Relaxed structures: Ia-3 In2O3(110) on F-43m BeSe(110)

1 cell of In2O3(110) on 4 of BeSe(110), with [1-11] along [1-1-1]; the film is strained by +1.6% and +1.6% in the plane and −1.3% along its normal. The learned potential PET-MAD placed the film on the substrate, for up to three pairs of terminations. DFT then relaxed up to 6 Å on each side of the interface, with the rest of the substrate held and the rest of the film rigid, and the same atoms of each slab alone.

The interface (40 Be, 48 In, 72 O and 40 Se atoms), relaxed in r2SCAN+rVV10:
200
Lattice="7.291 5.1555 0 -7.291 5.1555 0 0 0 51.2" pbc="T T F"
Se 0.002 1.208 6.565
Se -3.643 6.363 6.565
Se 0.002 6.363 6.565
Se 3.648 6.363 6.565
Be -1.821 2.209 7.113
Be 1.825 2.209 7.113
Be -1.821 7.365 7.113
Be 1.825 7.365 7.113
Be 0.003 0.011 8.443
Be -3.643 5.167 8.443
Be 0.003 5.167 8.443
Be 3.648 5.167 8.443
Se -5.467 3.871 8.505
Se -1.821 3.871 8.505
Se 1.824 3.871 8.505
Se 5.47 3.871 8.505
Se 0.001 1.28 10.312
Be -1.821 2.573 10.334
Be 1.824 2.573 10.334
Se -3.645 6.436 10.312
Se 0.001 6.436 10.312
Se 3.646 6.436 10.312
Be -1.821 7.729 10.334
Be 1.824 7.729 10.334
Be 0 0 12.133
Se -5.468 3.867 12.133
Se -1.823 3.867 12.133
Se 1.823 3.867 12.133
Se 5.468 3.867 12.133
Be -3.646 5.155 12.133
Be 0 5.155 12.133
Be 3.645 5.155 12.133
Se 0 1.289 13.956
Be -1.823 2.578 13.956
Be 1.823 2.578 13.956
Se -3.646 6.444 13.956
Se 0 6.444 13.956
Se 3.645 6.444 13.956
Be -1.823 7.733 13.956
Be 1.823 7.733 13.956
Be 0 0 15.779
Se -5.468 3.867 15.779
Se -1.823 3.867 15.779
Se 1.823 3.867 15.779
Se 5.468 3.867 15.779
Be -3.646 5.155 15.779
Be 0 5.155 15.779
Be 3.645 5.155 15.779
Se 0 1.289 17.602
Be -1.823 2.578 17.602
Be 1.823 2.578 17.602
Se -3.646 6.444 17.602
Se 0 6.444 17.602
Se 3.645 6.444 17.602
Be -1.823 7.733 17.602
Be 1.823 7.733 17.602
Se -5.477 3.875 19.419
Se -1.814 3.876 19.41
Se 1.832 3.866 19.391
Se 5.461 3.87 19.382
Be -3.644 5.148 19.444
Be 0.006 5.153 19.434
Be 3.645 5.189 19.44
Be 7.286 5.151 19.438
Be 1.829 2.527 21.144
Be -1.872 2.511 21.151
Se 3.64 6.421 21.246
Be -1.821 7.73 21.159
Be 1.864 7.674 21.176
Se 0.008 1.27 21.295
Se -3.631 6.408 21.337
Se -0.012 6.424 21.292
Se 1.796 3.902 22.883
Se 5.53 3.922 22.903
Se -1.852 3.785 23.02
Se 1.847 8.998 23.032
Be -0.031 5.134 23.233
Be 0.061 0.048 23.319
Be -3.659 5.123 23.345
Be 3.671 4.639 23.974
O -0.047 5.857 24.602
O 0.101 0.952 24.658
O -3.69 5.934 24.709
O 3.474 6.103 24.66
In 1.961 2.222 24.784
In -1.897 1.946 24.879
In -1.869 7.274 24.903
In 1.521 7.429 25.078
O 3.781 3.532 25.182
O -0.289 8.387 25.546
O -1.789 3.517 26.322
O 1.399 3.322 26.464
O -5.276 3.972 26.609
In -0.096 4.878 26.602
In 3.361 4.993 26.602
O 5.313 5.93 26.739
In -0.035 10.033 26.677
In -3.425 4.879 26.868
O -1.777 6.257 26.887
O 1.657 6.252 26.925
In -1.609 2.354 28.227
O 0.273 1.091 28.33
O 3.63 3.881 28.319
In 1.769 7.856 28.433
O -0.31 8.582 28.353
In 1.75 2.635 28.474
O -4.021 6.274 28.515
O -3.419 3.448 28.608
O -0.135 3.923 28.603
In -2.115 7.464 28.661
O 1.878 6.263 29.888
O 5.242 6.328 29.947
In -0.312 10.042 29.973
O -1.721 5.891 30.143
In -3.702 4.904 30.206
In 3.587 4.905 30.206
O 1.606 9.073 30.27
In 0.196 4.921 30.439
O 1.934 3.479 30.466
O -1.996 8.7 30.525
In 2.02 7.475 31.747
O -0.003 0.752 31.812
O -3.971 6.355 31.812
O -3.381 3.538 31.886
In -1.88 1.998 31.977
In -1.877 7.126 31.976
O -0.379 3.537 32.067
O 3.531 5.907 32.141
O 0.212 6.355 32.139
In 1.512 2.322 32.207
O -1.768 8.7 33.429
In -3.957 4.925 33.512
O 1.595 8.634 33.488
O 1.925 3.921 33.684
In -0.057 4.905 33.747
In -0.058 10.06 33.747
O -2.04 5.889 33.81
In 3.842 4.885 33.981
O 5.582 6.33 34.008
O -5.639 6.265 34.065
In -1.627 7.487 35.288
O -0.328 3.455 35.355
O -3.647 3.902 35.352
O 0.264 6.272 35.427
In 1.764 2.683 35.518
In 1.763 7.811 35.518
O 3.265 6.268 35.607
In -2.136 2.334 35.747
O 3.856 3.453 35.681
O -0.114 9.056 35.682
O -5.413 6.263 36.97
O -2.048 6.328 37.028
In -0.312 4.887 37.055
O 5.57 5.891 37.225
In -3.704 4.905 37.288
In 3.589 4.904 37.288
O 1.606 3.918 37.352
O 1.934 8.634 37.548
In 0.196 10.077 37.52
O -1.996 3.544 37.607
In 2.02 2.319 38.829
O -0.003 5.908 38.894
O 3.32 6.355 38.894
O 3.91 3.538 38.968
In -1.877 1.971 39.058
In -1.88 7.154 39.059
O -0.379 8.693 39.149
O 0.212 1.199 39.221
O -3.76 5.906 39.223
In 1.512 7.478 39.289
O -1.806 3.531 40.5
O 1.577 3.487 40.542
In 3.32 4.925 40.567
O -5.355 3.917 40.782
In -0.072 4.893 40.777
In -0.041 10.047 40.813
O 5.255 5.863 40.872
In -3.442 4.878 41.031
O -1.707 6.32 41.118
O 1.645 6.268 41.174
O 3.64 3.853 42.347
In -1.646 2.278 42.368
O -0.287 8.559 42.439
O 0.271 1.119 42.46
In 1.754 2.668 42.597
O -0.164 3.862 42.655
O -3.987 6.311 42.677
In 1.768 7.857 42.683
O -3.445 3.413 42.757
In -2.111 7.475 42.921
In 6.89 4.873 44.055
O 1.891 6.327 44.138
O 5.263 6.282 44.11
In -3.696 4.912 44.224
In 3.593 4.916 44.212
In 0.276 5.018 44.318
O -5.654 4.283 44.384
O -1.741 5.69 44.382
O 1.85 3.621 44.572
O -2.032 8.759 44.636

The strained slab of Ia-3 In2O3(110) alone (48 In and 72 O atoms), relaxed in r2SCAN+rVV10:
120
Lattice="7.291 5.1555 0 -7.291 5.1555 0 0 0 33.6" pbc="T T F"
O -0.089 5.877 6.873
O 3.391 6.605 6.903
O 3.834 3.373 7.022
O 0.165 1.298 7.07
In 2.131 2.073 7.126
O -3.655 5.82 7.135
In -1.88 1.858 7.162
In -1.845 7.119 7.19
O -0.316 8.574 7.187
In 1.431 7.363 7.32
O -1.762 3.5 8.413
In 3.343 4.872 8.464
O 1.562 3.449 8.569
O -5.345 3.891 8.712
In -0.026 10 8.699
In -0.064 4.859 8.752
O 5.274 5.781 8.875
In -3.44 4.823 9
O 1.69 6.183 9.12
O -1.715 6.221 9.156
In -1.605 2.292 10.334
O 0.271 1.074 10.407
O 3.64 3.872 10.368
O -0.317 8.575 10.382
In 1.767 7.807 10.545
In 1.764 2.626 10.578
O -4.051 6.232 10.635
O -3.411 3.41 10.698
O -0.131 3.854 10.712
In -2.144 7.47 10.791
O 1.883 6.231 11.986
O 5.247 6.296 12.044
In -0.308 10.01 12.07
O -1.717 5.859 12.241
In -3.698 4.872 12.303
In 3.591 4.873 12.303
O 1.61 9.041 12.368
In 0.201 4.89 12.536
O 1.938 3.447 12.564
O -1.991 8.668 12.622
In 2.024 7.443 13.845
O 0.002 0.72 13.909
O -3.966 6.323 13.91
O -3.377 3.506 13.984
In -1.875 1.966 14.074
In -1.873 7.094 14.074
O -0.375 3.505 14.164
O 3.535 5.875 14.239
O 0.217 6.323 14.237
In 1.516 2.29 14.304
O -1.764 8.668 15.527
In -3.953 4.893 15.61
O 1.599 8.602 15.585
O 1.929 3.889 15.781
In -0.053 4.873 15.845
In -0.053 10.028 15.845
O -2.036 5.857 15.908
In 3.847 4.853 16.078
O 5.587 6.298 16.105
O -5.634 6.233 16.163
O -3.643 3.87 17.449
In -1.622 7.455 17.385
O -0.323 3.423 17.452
O 0.269 6.24 17.524
In 1.768 2.651 17.615
In 1.768 7.78 17.615
O 3.269 6.236 17.704
In -2.132 2.302 17.844
O 3.861 3.421 17.778
O -0.11 9.024 17.779
O -5.408 6.231 19.067
O -2.044 6.296 19.126
In -0.308 4.855 19.152
O 5.574 5.859 19.323
O 1.61 3.886 19.449
In -3.699 4.873 19.385
In 3.593 4.872 19.385
O 1.938 8.602 19.645
In 0.201 10.045 19.618
O -1.991 3.512 19.704
In 2.024 2.288 20.926
O 0.002 5.876 20.991
O 3.325 6.323 20.992
O 3.914 3.507 21.066
In -1.873 1.939 21.156
In -1.875 7.122 21.156
O -0.375 8.661 21.246
O 0.217 1.167 21.319
O -3.756 5.875 21.321
In 1.516 7.446 21.386
O -1.802 3.499 22.597
O 1.582 3.455 22.64
In 3.324 4.893 22.665
O -5.351 3.885 22.88
In -0.068 4.861 22.874
In -0.036 10.015 22.911
O 5.259 5.831 22.97
In -3.437 4.846 23.128
O -1.703 6.288 23.215
O 1.65 6.236 23.272
O 3.645 3.821 24.445
In -1.641 2.246 24.466
O -0.282 8.527 24.536
O 0.275 1.087 24.558
In 1.759 2.636 24.695
O -0.16 3.83 24.753
O -3.983 6.279 24.775
In 1.772 7.825 24.78
O -3.441 3.381 24.855
In -2.106 7.443 25.019
O 1.895 6.295 26.235
O 5.267 6.25 26.207
In -0.396 9.996 26.152
In -3.691 4.88 26.322
In 3.598 4.884 26.31
In 0.28 4.986 26.416
O -5.65 4.251 26.482
O -1.737 5.658 26.479
O 1.855 3.589 26.67
O -2.028 8.727 26.734

The interface (40 Be, 48 In, 72 O and 40 Se atoms), relaxed in r2SCAN+rVV10:
200
Lattice="7.291 5.1555 0 -7.291 5.1555 0 0 0 51.2" pbc="T T F"
Se 0.002 1.208 6.569
Se -3.643 6.363 6.569
Se 0.002 6.363 6.569
Se 3.648 6.363 6.569
Be -1.821 2.209 7.117
Be 1.825 2.209 7.117
Be -1.821 7.365 7.117
Be 1.825 7.365 7.117
Be 0.003 0.011 8.447
Be -3.643 5.167 8.447
Be 0.003 5.167 8.447
Be 3.648 5.167 8.447
Se -5.467 3.871 8.509
Se -1.821 3.871 8.509
Se 1.824 3.871 8.509
Se 5.47 3.871 8.509
Se 0.001 1.28 10.316
Be -1.821 2.573 10.338
Be 1.824 2.573 10.338
Se -3.645 6.436 10.316
Se 0.001 6.436 10.316
Se 3.646 6.436 10.316
Be -1.821 7.729 10.338
Be 1.824 7.729 10.338
Be 0 0 12.138
Se -5.468 3.867 12.138
Se -1.823 3.867 12.138
Se 1.823 3.867 12.138
Se 5.468 3.867 12.138
Be -3.646 5.155 12.138
Be 0 5.155 12.138
Be 3.645 5.155 12.138
Se 0 1.289 13.96
Be -1.823 2.578 13.96
Be 1.823 2.578 13.96
Se -3.646 6.444 13.96
Se 0 6.444 13.96
Se 3.645 6.444 13.96
Be -1.823 7.733 13.96
Be 1.823 7.733 13.96
Be 0 0 15.783
Se -5.468 3.867 15.783
Se -1.823 3.867 15.783
Se 1.823 3.867 15.783
Se 5.468 3.867 15.783
Be -3.646 5.155 15.783
Be 0 5.155 15.783
Be 3.645 5.155 15.783
Se 0 1.289 17.606
Be -1.823 2.578 17.606
Be 1.823 2.578 17.606
Se -3.646 6.444 17.606
Se 0 6.444 17.606
Se 3.645 6.444 17.606
Be -1.823 7.733 17.606
Be 1.823 7.733 17.606
Se -1.81 3.876 19.396
Se 1.83 3.867 19.401
Se 5.454 3.861 19.424
Be -3.65 5.127 19.385
Be 0.012 5.151 19.437
Se 1.813 9.025 19.419
Be -0.012 10.3 19.439
Be 3.648 5.211 19.479
Be 1.752 2.548 21.171
Be -1.846 2.552 21.176
Se -3.672 6.436 21.243
Be -1.779 7.667 21.184
Be 1.863 7.68 21.198
Se -0.029 1.241 21.296
Se 0.028 6.425 21.281
Se 3.661 6.441 21.297
Be -3.656 4.767 22.619
Se 1.745 3.886 22.923
Se -1.76 3.915 22.999
Se -1.769 8.896 23.013
Se 1.793 8.962 23.113
Be 7.249 5.157 23.278
Be 0.065 5.354 23.359
Be 3.613 4.379 24.061
O -0.11 0.755 24.625
O 3.768 5.79 24.727
O 0.157 6.217 24.684
In 1.499 2.295 24.966
In -1.842 2.138 25.061
In -1.739 7.352 25.099
O 3.505 3.198 25.213
In 2.116 7.23 25.231
O -3.482 3.275 25.593
O -0.158 3.319 25.648
O -2.084 5.854 26.553
O -5.405 6.232 26.632
In 3.906 4.752 26.704
In -0.031 5.008 26.789
O -1.463 8.638 26.764
In 0.028 10.182 26.802
O 2.021 5.815 26.928
O 1.44 8.606 26.903
In -3.898 4.643 27.045
O 5.466 6.21 26.984
O 0.133 3.468 28.329
O 3.473 3.513 28.345
In -2.075 7.233 28.352
In 1.817 2.09 28.601
O -3.499 3.048 28.573
O -0.187 6.252 28.614
In 1.794 7.26 28.575
In -1.555 2.126 28.822
O 0.189 0.676 28.851
O -3.739 5.878 28.861
In 0.253 4.668 30.123
O -1.768 8.253 30.187
O 1.552 8.7 30.19
O 2.144 5.883 30.262
In -3.647 4.316 30.353
In 3.643 4.343 30.353
O 5.145 5.886 30.442
O 1.766 3.099 30.517
O -1.555 3.546 30.516
In -0.256 9.82 30.582
O -3.533 5.891 31.805
O -0.169 5.827 31.864
In 1.568 7.268 31.89
O 0.159 1.109 32.06
In -1.822 2.095 32.123
In -1.824 7.25 32.123
O -3.806 3.081 32.187
In 2.076 2.078 32.356
O 3.814 3.52 32.383
O -0.116 8.61 32.442
In -3.391 4.68 33.664
O 5.2 5.8 33.73
O 1.877 6.247 33.729
O -1.501 3.461 33.803
In 0 5.001 33.894
In 0.003 10.184 33.894
O 1.501 3.462 33.984
In 3.392 4.677 34.124
O -5.199 5.8 34.057
O -1.881 6.248 34.059
O 0.112 8.611 35.346
In -2.077 2.075 35.429
O -3.817 3.521 35.405
O 3.805 3.078 35.601
O -0.16 1.11 35.727
In 1.822 2.094 35.664
In 1.822 7.25 35.664
O 0.171 5.825 35.925
In -1.569 7.27 35.898
O 3.532 5.89 35.982
In 0.253 9.823 37.205
O -1.768 3.097 37.269
O 1.552 3.545 37.272
O -5.147 5.883 37.344
In -3.648 4.343 37.435
In 3.644 4.316 37.435
O -2.146 5.886 37.524
O 1.766 8.254 37.599
O -1.555 8.701 37.598
In -0.256 4.665 37.664
O -0.169 0.671 38.946
O 3.758 5.891 38.887
In 1.568 2.113 38.972
O 0.159 6.264 39.142
In -1.824 2.094 39.205
In -1.822 7.251 39.205
O 3.485 3.082 39.269
In 2.076 7.233 39.438
O -3.477 3.52 39.465
O -0.116 3.455 39.524
In 3.91 4.69 40.716
O -2.107 5.787 40.816
O -5.392 6.232 40.799
O -1.473 8.608 40.879
In 0.005 10.157 40.928
In 0.001 5.027 40.965
O 2.083 5.796 41.131
O 5.415 6.245 41.14
O 1.499 8.606 41.104
In -3.915 4.668 41.178
O 0.075 3.405 42.396
O 3.481 3.444 42.357
In -2.083 7.202 42.516
O -3.509 3.001 42.641
In 1.83 2.082 42.759
O -0.174 6.272 42.803
In 1.799 7.222 42.813
O 0.201 0.674 42.937
In -1.58 2.095 43.043
O -3.762 5.882 43.098
In 0.336 4.588 44.201
In 3.613 4.343 44.319
O 2.078 5.8 44.342
In -3.646 4.241 44.363
O -1.873 8.197 44.386
O 1.604 8.834 44.437
In -0.364 9.613 44.391
O 5.229 5.757 44.503
O 1.856 3.097 44.641
O -1.626 3.826 44.604

The strained slab of Ia-3 In2O3(110) alone (48 In and 72 O atoms), relaxed in r2SCAN+rVV10:
120
Lattice="7.291 5.1555 0 -7.291 5.1555 0 0 0 33.6" pbc="T T F"
O -0.093 0.795 6.935
O 3.795 5.923 6.871
O 3.498 2.849 7.111
O 0.127 6.609 7.118
In 1.487 2.183 7.184
In -1.831 2.083 7.293
In -1.832 7.236 7.292
O -3.493 3.438 7.42
O -0.121 3.49 7.39
In 2.164 7.189 7.459
In 3.872 4.64 8.58
O -2.089 5.742 8.748
In -0.005 5.03 8.826
O -5.364 6.188 8.846
O -1.541 8.635 8.825
In 0.007 10.149 8.907
O 1.488 8.601 9.044
In -3.886 4.602 9.14
O 2.052 5.729 9.073
O 5.41 6.175 9.156
O 0.119 3.442 10.336
O 3.472 3.489 10.385
In -2.091 7.202 10.473
O -3.494 3.031 10.637
In 1.831 2.063 10.724
O -0.178 6.244 10.724
In 1.802 7.218 10.69
In -1.557 2.094 10.932
O 0.184 0.656 10.963
O -3.727 5.856 11.007
In 0.251 4.647 12.215
O -1.77 8.232 12.279
O 1.55 8.679 12.282
In -3.65 4.295 12.445
In 3.641 4.322 12.445
O 2.141 5.861 12.354
O 5.142 5.865 12.534
O 1.763 3.077 12.609
O -1.557 3.524 12.608
In -0.259 9.799 12.674
O -3.535 5.87 13.898
O -0.171 5.805 13.956
In 1.565 7.247 13.982
O 0.156 1.087 14.153
In -1.825 2.074 14.215
In -1.826 7.228 14.215
O -3.808 3.06 14.28
In 2.074 2.056 14.448
O 3.811 3.499 14.475
O -0.118 8.589 14.534
In -3.394 4.658 15.756
O 5.198 5.778 15.822
O 1.875 6.226 15.821
O -1.504 3.439 15.896
In -0.002 4.98 15.986
In 0 10.163 15.986
O 1.498 3.441 16.076
O -5.201 5.779 16.149
In 3.389 4.656 16.216
O -1.883 6.227 16.151
O 0.109 8.589 17.439
In -2.08 2.053 17.522
O -3.819 3.499 17.497
O 3.802 3.057 17.693
O -0.163 1.089 17.819
In 1.82 2.073 17.756
In 1.82 7.229 17.757
O 0.169 5.804 18.017
In -1.571 7.248 17.99
O 3.53 5.869 18.074
In 0.251 9.802 19.297
O -1.77 3.076 19.361
O 1.55 3.523 19.364
O -5.149 5.861 19.436
In -3.65 4.322 19.527
In 3.641 4.295 19.527
O -2.149 5.865 19.616
O 1.763 8.233 19.691
O -1.557 8.68 19.69
In -0.259 4.644 19.756
O -0.171 0.65 21.038
O 3.756 5.87 20.979
In 1.565 2.091 21.064
O 0.156 6.243 21.234
In -1.826 2.073 21.297
In -1.825 7.229 21.297
O 3.483 3.06 21.361
In 2.074 7.212 21.53
O -0.118 3.433 21.616
O -3.48 3.499 21.557
In 3.907 4.669 22.808
O -2.109 5.766 22.908
O -5.394 6.211 22.891
O -1.475 8.587 22.971
In 0.003 10.135 23.02
In -0.001 5.006 23.057
O 2.08 5.775 23.223
O 5.413 6.223 23.232
O 1.497 8.584 23.196
In -3.918 4.647 23.27
O 3.478 3.423 24.449
O 0.073 3.384 24.488
In -2.086 7.18 24.608
O -3.512 2.98 24.733
In 1.827 2.06 24.851
O -0.177 6.25 24.895
In 1.796 7.201 24.905
O 0.198 0.653 25.029
In -1.582 2.074 25.135
O -3.765 5.86 25.19
In 0.333 4.566 26.293
In 3.61 4.322 26.411
O 2.076 5.779 26.434
In -3.648 4.22 26.455
O -1.876 8.176 26.478
O 1.601 8.812 26.529
In -0.367 9.592 26.483
O 5.227 5.735 26.595
O 1.853 3.075 26.734
O -1.629 3.804 26.696
